Relaxed crystal structures

Tl2ReBr6 (Fm-3m), relaxed in r2SCAN:
{"group": "Fm-3m", "cell": {"a": 10.394}, "sites": [["Tl", "8c", 0.25, 0.25, 0.25], ["Re", "4a", 0, 0, 0], ["Br", "24e", 0.2418, 0, 0]]}

K2ReI6 (Fm-3m), relaxed in r2SCAN:
{"group": "Fm-3m", "cell": {"a": 11.37}, "sites": [["K", "8c", 0.25, 0.25, 0.25], ["Re", "4a", 0, 0, 0], ["I", "24e", 0.2405, 0, 0]]}

Ag2ReCl6 (Fm-3m), relaxed in r2SCAN:
{"group": "Fm-3m", "cell": {"a": 9.449}, "sites": [["Ag", "8c", 0.25, 0.25, 0.25], ["Re", "4a", 0, 0, 0], ["Cl", "24e", 0.2475, 0, 0]]}

ReCl6 (Fm-3m), relaxed in r2SCAN:
{"group": "Fm-3m", "cell": {"a": 9.658}, "sites": [["Re", "4a", 0, 0, 0], ["Cl", "24e", 0.2362, 0, 0]]}

NbReCl6 (Fm-3m), relaxed in r2SCAN:
{"group": "Fm-3m", "cell": {"a": 9.711}, "sites": [["Re", "4a", 0, 0, 0], ["Nb", "4b", 0.5, 0.5, 0.5], ["Cl", "24e", 0.2429, 0, 0]]}

ReCl2 (R-3m), relaxed in r2SCAN:
{"group": "R-3m", "cell": {"a": 4.349, "c": 9.778}, "sites": [["Re", "3a", 0, 0, 0], ["Cl", "6c", 0, 0, 0.25]]}

Tl2ReI6 (Fm-3m), relaxed in r2SCAN:
{"group": "Fm-3m", "cell": {"a": 11.216}, "sites": [["Tl", "8c", 0.25, 0.25, 0.25], ["Re", "4a", 0, 0, 0], ["I", "24e", 0.2428, 0, 0]]}

ZnReCl6 (Fm-3m), relaxed in r2SCAN:
{"group": "Fm-3m", "cell": {"a": 9.612}, "sites": [["Re", "4a", 0, 0, 0], ["Zn", "4b", 0.5, 0.5, 0.5], ["Cl", "24e", 0.2455, 0, 0]]}

Au2ReCl6 (Fm-3m), relaxed in r2SCAN:
{"group": "Fm-3m", "cell": {"a": 9.409}, "sites": [["Au", "8c", 0.25, 0.25, 0.25], ["Re", "4a", 0, 0, 0], ["Cl", "24e", 0.247, 0, 0]]}
